Relaxed surfaces of PdTe (P63/mmc)

Miller indices refer to the conventional cell with roughly a = 4.2 Å, c = 5.7 Å. A slab's termination, or an adsorbate's site, needn't be the most stable one. Unless it was free, the lattice is the bulk crystal's, which may come from another functional.

A (11-20) slab (8 Pd and 8 Te atoms), relaxed in RPBE:
16
Lattice="5.8042 0 0 0 7.3536 0 0 0 20.6484" pbc="T T F"
Te 1.451 1.431 7.127
Te 4.353 5.922 7.127
Pd 0 3.677 7.556
Pd 2.902 3.677 7.556
Pd 0 0 9.13
Pd 2.902 0 9.13
Te 4.353 2.379 9.451
Te 1.451 4.974 9.451
Te 1.451 1.298 11.198
Te 4.353 6.056 11.198
Pd 0 3.677 11.518
Pd 2.902 3.677 11.518
Pd 0 0 13.092
Pd 2.902 0 13.092
Te 4.353 2.246 13.521
Te 1.451 5.108 13.521

A (11-20) slab with S added as an adsorbate (16 Pd, 1 S and 16 Te atoms), relaxed in RPBE with the first 16 atoms held:
33
Lattice="5.8042 7.3536 0 -5.8042 7.3536 0 0 0 20.6484" pbc="T T F"
Te -1.451 5.922 5.877
Te 4.353 5.922 5.877
Te -4.353 8.785 5.877
Te 1.451 8.785 5.877
Pd -2.902 3.677 6.306
Pd 0 3.677 6.306
Pd 2.902 3.677 6.306
Pd 0 11.03 6.306
Pd 0 0 7.88
Pd -2.902 7.354 7.88
Pd 0 7.354 7.88
Pd 2.902 7.354 7.88
Te -1.451 2.379 8.201
Te 1.451 4.974 8.201
Te -1.451 9.733 8.201
Te 1.451 12.328 8.201
Te -4.353 8.61 9.926
Te -1.522 6.066 10.005
Te 4.424 6.066 10.005
Te 1.451 8.664 9.965
Pd -0.004 3.638 10.298
Pd -2.898 10.991 10.298
Pd 0.007 11.018 10.256
Pd 2.896 11.018 10.256
Pd 0.021 7.359 11.844
Pd 2.881 7.359 11.844
Pd -2.827 7.283 12.024
Pd 5.73 7.283 12.024
Te -1.52 2.294 12.289
Te 1.451 5.097 12.262
Te -1.382 9.647 12.289
Te 1.451 12.486 12.625
S -4.353 7.413 13.859

A (11-20) slab with S added as an adsorbate (16 Pd, 1 S and 16 Te atoms), relaxed in RPBE with the first 16 atoms held:
33
Lattice="5.8042 7.3536 0 -5.8042 7.3536 0 0 0 20.6484" pbc="T T F"
Te -1.451 5.922 5.877
Te 4.353 5.922 5.877
Te -4.353 8.785 5.877
Te 1.451 8.785 5.877
Pd -2.902 3.677 6.306
Pd 0 3.677 6.306
Pd 2.902 3.677 6.306
Pd 0 11.03 6.306
Pd 0 0 7.88
Pd -2.902 7.354 7.88
Pd 0 7.354 7.88
Pd 2.902 7.354 7.88
Te -1.451 2.379 8.201
Te 1.451 4.974 8.201
Te -1.451 9.733 8.201
Te 1.451 12.328 8.201
Te -4.304 8.616 9.871
Te 4.421 6.019 9.951
Te 1.541 8.673 9.999
Te -1.489 6.101 10.082
Pd -2.844 3.698 10.204
Pd 0.052 3.632 10.335
Pd -2.86 11 10.264
Pd 0.053 10.983 10.279
Pd 0.06 7.385 11.868
Pd 3.004 7.433 11.851
Pd -2.949 7.48 12.01
Pd 0.003 14.365 11.968
Te 1.55 5.165 12.267
Te -1.336 9.668 12.329
Te 1.679 12.229 12.327
Te -0.991 2.11 12.455
S -4.629 8.302 13.577

A (11-20) slab (16 Pd and 16 Te atoms), relaxed in RPBE with the first 16 atoms held:
32
Lattice="5.8042 7.3536 0 -5.8042 7.3536 0 0 0 20.6484" pbc="T T F"
Te -1.451 5.922 5.877
Te 4.353 5.922 5.877
Te -4.353 8.785 5.877
Te 1.451 8.785 5.877
Pd -2.902 3.677 6.306
Pd 0 3.677 6.306
Pd 2.902 3.677 6.306
Pd 0 11.03 6.306
Pd 0 0 7.88
Pd -2.902 7.354 7.88
Pd 0 7.354 7.88
Pd 2.902 7.354 7.88
Te -1.451 2.379 8.201
Te 1.451 4.974 8.201
Te -1.451 9.733 8.201
Te 1.451 12.328 8.201
Te -1.451 6.052 9.957
Te 4.353 6.052 9.959
Te -4.353 8.656 9.958
Te 1.451 8.656 9.958
Pd -2.902 3.677 10.269
Pd 0 3.677 10.269
Pd 2.902 3.677 10.27
Pd 0 11.03 10.27
Pd 0.001 0 11.847
Pd -2.901 7.354 11.845
Pd -0.001 7.354 11.845
Pd 2.901 7.354 11.847
Te -1.451 2.248 12.275
Te 1.45 5.107 12.275
Te -1.451 9.602 12.276
Te 1.452 12.46 12.275
